Relaxed structures: P-6m2 WN(0001) on Fm-3m BaTe(100)

14 cells of WN(0001) on 4 of BaTe(100), with [10-10] along [011]; the film is strained by +0.8% and −0.3% in the plane and +0.0% along its normal. The learned potential PET-MAD placed the film on the substrate, for up to three pairs of terminations. DFT then relaxed up to 6 Å on each side of the interface, with the rest of the substrate held and the rest of the film rigid, and the same atoms of each slab alone.

The interface (24 Ba, 56 N, 24 Te and 56 W atoms), relaxed in r2SCAN+rVV10:
160
Lattice="4.9642 0 0 0 19.8569 0 0 0 43.2" pbc="T T F"
Te 0.005 0.005 6.679
Te 0.005 4.969 6.679
Te 0.005 9.933 6.679
Te 0.005 14.898 6.679
Ba 2.488 2.485 6.758
Ba 2.488 7.449 6.758
Ba 2.488 12.414 6.758
Ba 2.488 17.378 6.758
Ba 0.006 0.006 10.16
Te 2.486 2.489 10.18
Ba 0.006 4.97 10.16
Te 2.486 7.453 10.18
Ba 0.006 9.934 10.16
Te 2.486 12.417 10.18
Ba 0.006 14.898 10.16
Te 2.486 17.381 10.18
Te 0 0 13.682
Ba 2.482 2.482 13.682
Te 0 4.964 13.682
Ba 2.482 7.446 13.682
Te 0 9.928 13.682
Ba 2.482 12.411 13.682
Te 0 14.893 13.682
Ba 2.482 17.375 13.682
Ba 0 0 17.192
Te 2.482 2.482 17.192
Ba 0 4.964 17.192
Te 2.482 7.446 17.192
Ba 0 9.928 17.192
Te 2.482 12.411 17.192
Ba 0 14.893 17.192
Te 2.482 17.375 17.192
Ba 2.472 12.425 20.61
Te 4.95 14.891 20.597
Ba 2.472 17.356 20.609
Ba 2.494 2.449 20.712
Ba 2.494 7.476 20.712
Te 0.001 0.059 20.752
Te 0.001 9.865 20.752
Te 0.017 4.962 20.886
Te 2.377 12.583 23.881
Te 2.376 17.194 23.879
Ba 4.79 14.89 24.262
Ba 4.9 10.388 24.511
Ba 4.899 19.387 24.51
Te 2.675 2.253 24.613
Ba 0.097 4.958 24.584
Te 2.675 7.663 24.613
N 2.894 2.147 26.71
N 2.894 7.768 26.71
N 0.446 0.729 26.807
N 0.44 3.542 26.807
N 2.926 4.957 26.785
N 0.44 6.372 26.807
N 0.446 9.185 26.807
N 2.937 10.612 26.781
N 0.45 12.034 26.776
N 2.943 13.46 26.794
N 0.467 14.885 26.809
N 2.943 16.311 26.794
N 0.45 17.737 26.776
N 2.937 19.159 26.781
W 3.762 0.703 27.965
W 1.26 2.129 27.993
W 3.758 3.556 27.976
W 1.276 4.957 27.997
W 3.758 6.359 27.976
W 1.26 7.786 27.994
W 3.762 9.211 27.965
W 1.285 10.625 27.968
W 3.763 12.042 27.959
W 1.293 13.457 27.958
W 3.764 14.886 27.957
W 1.293 16.314 27.958
W 3.763 17.73 27.959
W 1.285 19.146 27.968
N 0.448 0.693 29.435
N 2.934 2.122 29.393
N 0.448 3.544 29.445
N 2.931 4.957 29.439
N 0.448 6.371 29.445
N 2.934 7.792 29.393
N 0.448 9.222 29.435
N 2.936 10.631 29.434
N 0.455 12.049 29.432
N 2.94 13.468 29.442
N 0.455 14.886 29.432
N 2.94 16.304 29.442
N 0.455 17.722 29.432
N 2.936 19.14 29.434
W 3.751 0.712 30.836
W 1.279 2.115 30.842
W 3.746 3.532 30.842
W 3.746 6.383 30.841
W 1.279 7.8 30.842
W 3.751 9.203 30.836
W 1.275 10.633 30.841
W 3.756 12.048 30.84
W 1.273 13.47 30.836
W 3.76 14.886 30.841
W 1.273 16.301 30.836
W 3.755 17.723 30.84
W 1.275 19.139 30.841
W 1.277 4.957 30.854
N 0.436 0.702 32.26
N 2.918 2.12 32.26
N 0.436 3.539 32.26
N 2.918 4.957 32.26
N 0.436 6.375 32.26
N 2.918 7.794 32.26
N 0.436 9.212 32.26
N 2.918 10.63 32.26
N 0.436 12.049 32.26
N 2.918 13.467 32.26
N 0.436 14.885 32.26
N 2.918 16.304 32.26
N 0.436 17.722 32.26
N 2.918 19.14 32.26
W 3.755 0.704 33.708
W 1.273 2.123 33.708
W 3.755 3.541 33.708
W 1.273 4.959 33.708
W 3.755 6.378 33.708
W 1.273 7.796 33.708
W 3.755 9.214 33.708
W 1.273 10.633 33.708
W 3.755 12.051 33.708
W 1.273 13.469 33.708
W 3.755 14.888 33.708
W 1.273 16.306 33.708
W 3.755 17.724 33.708
W 1.273 19.143 33.708
N 0.44 0.704 35.081
N 2.922 2.122 35.081
N 0.44 3.54 35.081
N 2.922 4.959 35.081
N 0.44 6.377 35.081
N 2.922 7.795 35.081
N 0.44 9.214 35.081
N 2.922 10.632 35.081
N 0.44 12.05 35.081
N 2.922 13.469 35.081
N 0.44 14.887 35.081
N 2.922 16.305 35.081
N 0.44 17.724 35.081
N 2.922 19.142 35.081
W 3.756 0.707 36.505
W 1.274 2.125 36.505
W 3.756 3.543 36.505
W 1.274 4.962 36.505
W 3.756 6.38 36.505
W 1.274 7.799 36.505
W 3.756 9.217 36.505
W 1.274 10.635 36.505
W 3.756 12.054 36.505
W 1.274 13.472 36.505
W 3.756 14.89 36.505
W 1.274 16.309 36.505
W 3.756 17.727 36.505
W 1.274 19.145 36.505

The strained slab of P-6m2 WN(0001) alone (56 N and 56 W atoms), relaxed in r2SCAN+rVV10:
112
Lattice="4.9642 0 0 0 19.8569 0 0 0 23.04" pbc="T T F"
N 0.454 0.701 6.677
N 2.936 2.119 6.677
N 0.454 3.537 6.677
N 2.936 4.956 6.677
N 0.454 6.374 6.677
N 2.936 7.792 6.677
N 0.454 9.211 6.677
N 2.936 10.629 6.677
N 0.454 12.047 6.677
N 2.936 13.466 6.677
N 0.454 14.884 6.677
N 2.936 16.302 6.677
N 0.454 17.721 6.677
N 2.936 19.139 6.677
W 3.773 0.701 7.795
W 1.291 2.119 7.795
W 3.773 3.537 7.795
W 1.291 4.956 7.795
W 3.773 6.374 7.795
W 1.291 7.792 7.795
W 3.773 9.211 7.795
W 1.291 10.629 7.795
W 3.773 12.047 7.795
W 1.291 13.466 7.795
W 3.773 14.884 7.795
W 1.291 16.302 7.795
W 3.773 17.721 7.795
W 1.291 19.139 7.795
N 0.466 0.701 9.316
N 2.948 2.119 9.316
N 0.466 3.537 9.316
N 2.948 4.956 9.316
N 0.466 6.374 9.316
N 2.948 7.792 9.316
N 0.466 9.211 9.316
N 2.948 10.629 9.316
N 0.466 12.047 9.316
N 2.948 13.466 9.316
N 0.466 14.884 9.316
N 2.948 16.302 9.316
N 0.466 17.721 9.316
N 2.948 19.139 9.316
W 3.77 0.701 10.699
W 1.288 2.119 10.699
W 3.77 3.537 10.699
W 1.288 4.956 10.699
W 3.77 6.374 10.699
W 1.288 7.792 10.699
W 3.77 9.211 10.699
W 1.288 10.629 10.699
W 3.77 12.047 10.699
W 1.288 13.466 10.699
W 3.77 14.884 10.699
W 1.288 16.302 10.699
W 3.77 17.721 10.699
W 1.288 19.139 10.699
N 0.45 0.701 12.125
N 2.932 2.119 12.125
N 0.45 3.537 12.125
N 2.932 4.956 12.125
N 0.45 6.374 12.125
N 2.932 7.792 12.125
N 0.45 9.211 12.125
N 2.932 10.629 12.125
N 0.45 12.047 12.125
N 2.932 13.466 12.125
N 0.45 14.884 12.125
N 2.932 16.302 12.125
N 0.45 17.721 12.125
N 2.932 19.139 12.125
W 3.769 0.703 13.572
W 1.287 2.121 13.572
W 3.769 3.54 13.572
W 1.287 4.958 13.572
W 3.769 6.376 13.572
W 1.287 7.795 13.572
W 3.769 9.213 13.572
W 1.287 10.631 13.572
W 3.769 12.05 13.572
W 1.287 13.468 13.572
W 3.769 14.887 13.572
W 1.287 16.305 13.572
W 3.769 17.723 13.572
W 1.287 19.142 13.572
N 0.454 0.702 14.945
N 2.936 2.121 14.945
N 0.454 3.539 14.945
N 2.936 4.957 14.945
N 0.454 6.376 14.945
N 2.936 7.794 14.945
N 0.454 9.213 14.945
N 2.936 10.631 14.945
N 0.454 12.049 14.945
N 2.936 13.467 14.945
N 0.454 14.886 14.945
N 2.936 16.304 14.945
N 0.454 17.723 14.945
N 2.936 19.141 14.945
W 3.77 0.706 16.37
W 1.288 2.124 16.37
W 3.77 3.542 16.37
W 1.288 4.96 16.37
W 3.77 6.379 16.37
W 1.288 7.797 16.37
W 3.77 9.216 16.37
W 1.288 10.634 16.37
W 3.77 12.052 16.37
W 1.288 13.471 16.37
W 3.77 14.889 16.37
W 1.288 16.307 16.37
W 3.77 17.726 16.37
W 1.288 19.144 16.37

The interface (24 Ba, 56 N, 24 Te and 56 W atoms), relaxed in r2SCAN+rVV10:
160
Lattice="4.9642 0 0 0 19.8569 0 0 0 43.2" pbc="T T F"
Te 0.005 0.005 6.515
Te 0.005 4.969 6.515
Te 0.005 9.933 6.515
Te 0.005 14.898 6.515
Ba 2.488 2.485 6.594
Ba 2.488 7.449 6.594
Ba 2.488 12.414 6.594
Ba 2.488 17.378 6.594
Ba 0.006 0.006 9.996
Te 2.486 2.489 10.016
Ba 0.006 4.97 9.996
Te 2.486 7.453 10.016
Ba 0.006 9.934 9.996
Te 2.486 12.417 10.016
Ba 0.006 14.898 9.996
Te 2.486 17.381 10.016
Te 0 0 13.518
Ba 2.482 2.482 13.518
Te 0 4.964 13.518
Ba 2.482 7.446 13.518
Te 0 9.928 13.518
Ba 2.482 12.411 13.518
Te 0 14.893 13.518
Ba 2.482 17.375 13.518
Ba 0 0 17.028
Te 2.482 2.482 17.028
Ba 0 4.964 17.028
Te 2.482 7.446 17.028
Ba 0 9.928 17.028
Te 2.482 12.411 17.028
Ba 0 14.893 17.028
Te 2.482 17.375 17.028
Te 4.95 0.013 20.505
Ba 2.454 2.477 20.49
Te 4.951 4.942 20.505
Te 4.954 9.939 20.497
Ba 2.485 12.406 20.487
Te 4.953 14.873 20.497
Ba 2.469 7.445 20.576
Ba 2.468 17.366 20.576
Ba 4.74 5.016 23.97
Ba 0.177 9.921 23.96
Ba 0.177 14.872 23.96
Ba 4.74 19.777 23.97
Te 2.44 7.461 24.272
Te 2.44 17.332 24.272
Te 2.183 2.467 24.587
Te 2.71 12.396 24.581
W 1.261 6.728 26.84
W 3.665 8.099 26.846
W 3.664 16.691 26.846
W 1.261 18.062 26.84
W 1.29 1.07 26.919
W 3.748 2.467 26.918
W 1.29 3.864 26.919
W 3.598 10.989 26.908
W 1.139 12.395 26.91
W 3.598 13.801 26.908
W 3.759 5.301 27.094
W 1.151 9.568 27.09
W 1.151 15.222 27.09
W 3.758 19.489 27.094
N 0.301 8.017 28.305
N 0.3 16.774 28.303
N 2.857 1.117 28.403
N 0.395 2.467 28.353
N 2.857 3.817 28.404
N 0.503 5.285 28.355
N 2.796 6.804 28.362
N 2.913 9.548 28.393
N 0.27 11.045 28.351
N 2.775 12.395 28.377
N 0.271 13.746 28.352
N 2.913 15.242 28.393
N 2.796 17.987 28.363
N 0.503 19.505 28.354
W 3.712 5.311 29.709
W 1.182 9.541 29.692
W 1.182 15.248 29.692
W 3.712 19.479 29.709
W 1.217 1.064 29.792
W 3.708 2.466 29.805
W 1.217 3.868 29.792
W 1.201 6.732 29.776
W 3.69 8.139 29.791
W 3.657 10.981 29.798
W 1.167 12.395 29.792
W 3.657 13.809 29.798
W 3.69 16.651 29.791
W 1.201 18.058 29.776
N 2.872 1.027 31.238
N 0.378 2.466 31.227
N 2.872 3.906 31.238
N 0.354 5.298 31.216
N 2.865 6.694 31.226
N 0.384 8.162 31.217
N 2.822 9.554 31.232
N 0.379 10.949 31.225
N 2.836 12.395 31.21
N 0.379 13.841 31.226
N 2.822 15.236 31.232
N 0.384 16.627 31.216
N 2.865 18.095 31.227
N 0.354 19.492 31.216
W 1.215 1.047 32.646
W 3.697 2.466 32.646
W 1.215 3.884 32.646
W 3.697 5.302 32.646
W 1.215 6.721 32.646
W 3.697 8.139 32.646
W 1.215 9.557 32.646
W 3.697 10.976 32.646
W 1.215 12.394 32.646
W 3.697 13.813 32.646
W 1.215 15.231 32.646
W 3.697 16.649 32.646
W 1.215 18.068 32.646
W 3.697 19.486 32.646
N 2.865 1.047 34.013
N 0.383 2.465 34.013
N 2.865 3.884 34.013
N 0.383 5.302 34.013
N 2.865 6.72 34.013
N 0.383 8.139 34.013
N 2.865 9.557 34.013
N 0.383 10.975 34.013
N 2.865 12.394 34.013
N 0.383 13.812 34.013
N 2.865 15.23 34.013
N 0.383 16.649 34.013
N 2.865 18.067 34.013
N 0.383 19.485 34.013
W 1.206 1.047 35.553
W 3.688 2.466 35.553
W 1.206 3.884 35.553
W 3.688 5.303 35.553
W 1.206 6.721 35.553
W 3.688 8.139 35.553
W 1.206 9.558 35.553
W 3.688 10.976 35.553
W 1.206 12.394 35.553
W 3.688 13.813 35.553
W 1.206 15.231 35.553
W 3.688 16.649 35.553
W 1.206 18.068 35.553
W 3.688 19.486 35.553
N 2.852 1.049 36.679
N 0.369 2.467 36.679
N 2.852 3.886 36.679
N 0.369 5.304 36.679
N 2.852 6.723 36.679
N 0.369 8.141 36.679
N 2.852 9.559 36.679
N 0.369 10.978 36.679
N 2.852 12.396 36.679
N 0.369 13.814 36.679
N 2.852 15.233 36.679
N 0.369 16.651 36.679
N 2.852 18.069 36.679
N 0.369 19.488 36.679

The strained slab of P-6m2 WN(0001) alone (56 N and 56 W atoms), relaxed in r2SCAN+rVV10:
112
Lattice="4.9642 0 0 0 19.8569 0 0 0 23.04" pbc="T T F"
W 1.19 1.047 6.633
W 3.672 2.465 6.633
W 1.19 3.884 6.633
W 3.672 5.302 6.633
W 1.19 6.721 6.633
W 3.672 8.139 6.633
W 1.189 9.557 6.633
W 3.672 10.975 6.633
W 1.19 12.394 6.633
W 3.672 13.812 6.633
W 1.19 15.231 6.633
W 3.671 16.649 6.633
W 1.189 18.067 6.633
W 3.672 19.486 6.633
N 2.827 1.047 8.052
N 0.345 2.466 8.052
N 2.827 3.884 8.052
N 0.345 5.302 8.052
N 2.827 6.721 8.052
N 0.345 8.139 8.052
N 2.827 9.557 8.052
N 0.345 10.976 8.052
N 2.827 12.394 8.052
N 0.345 13.812 8.052
N 2.827 15.231 8.052
N 0.345 16.649 8.052
N 2.827 18.067 8.052
N 0.345 19.486 8.052
W 1.178 1.047 9.459
W 3.66 2.466 9.459
W 1.178 3.884 9.459
W 3.66 5.302 9.459
W 1.178 6.721 9.459
W 3.66 8.139 9.459
W 1.178 9.557 9.459
W 3.66 10.976 9.459
W 1.178 12.394 9.459
W 3.66 13.812 9.459
W 1.178 15.231 9.459
W 3.66 16.649 9.459
W 1.178 18.067 9.459
W 3.66 19.486 9.459
N 2.832 1.047 10.917
N 0.35 2.466 10.917
N 2.832 3.884 10.917
N 0.35 5.302 10.917
N 2.832 6.721 10.917
N 0.35 8.139 10.917
N 2.832 9.557 10.917
N 0.35 10.976 10.917
N 2.832 12.394 10.917
N 0.35 13.812 10.917
N 2.832 15.231 10.917
N 0.35 16.649 10.917
N 2.832 18.067 10.917
N 0.35 19.486 10.917
W 1.188 1.047 12.339
W 3.67 2.465 12.339
W 1.188 3.884 12.339
W 3.67 5.302 12.339
W 1.188 6.72 12.339
W 3.67 8.139 12.339
W 1.188 9.557 12.339
W 3.67 10.975 12.339
W 1.188 12.394 12.339
W 3.67 13.812 12.339
W 1.188 15.231 12.339
W 3.67 16.649 12.339
W 1.188 18.067 12.339
W 3.67 19.485 12.339
N 2.838 1.046 13.706
N 0.356 2.465 13.706
N 2.838 3.883 13.706
N 0.356 5.301 13.706
N 2.838 6.72 13.706
N 0.356 8.138 13.706
N 2.838 9.557 13.706
N 0.356 10.975 13.706
N 2.838 12.393 13.706
N 0.356 13.812 13.706
N 2.838 15.23 13.706
N 0.356 16.648 13.706
N 2.838 18.067 13.706
N 0.356 19.485 13.706
W 1.179 1.047 15.246
W 3.661 2.465 15.246
W 1.179 3.884 15.246
W 3.661 5.302 15.246
W 1.179 6.72 15.246
W 3.661 8.139 15.246
W 1.179 9.557 15.246
W 3.661 10.976 15.246
W 1.179 12.394 15.246
W 3.661 13.812 15.246
W 1.179 15.231 15.246
W 3.661 16.649 15.246
W 1.179 18.067 15.246
W 3.661 19.486 15.246
N 2.824 1.049 16.372
N 0.342 2.467 16.372
N 2.824 3.885 16.372
N 0.342 5.304 16.372
N 2.824 6.722 16.372
N 0.342 8.14 16.372
N 2.824 9.559 16.372
N 0.342 10.977 16.372
N 2.824 12.396 16.372
N 0.342 13.814 16.372
N 2.824 15.232 16.372
N 0.342 16.651 16.372
N 2.824 18.069 16.372
N 0.342 19.487 16.372
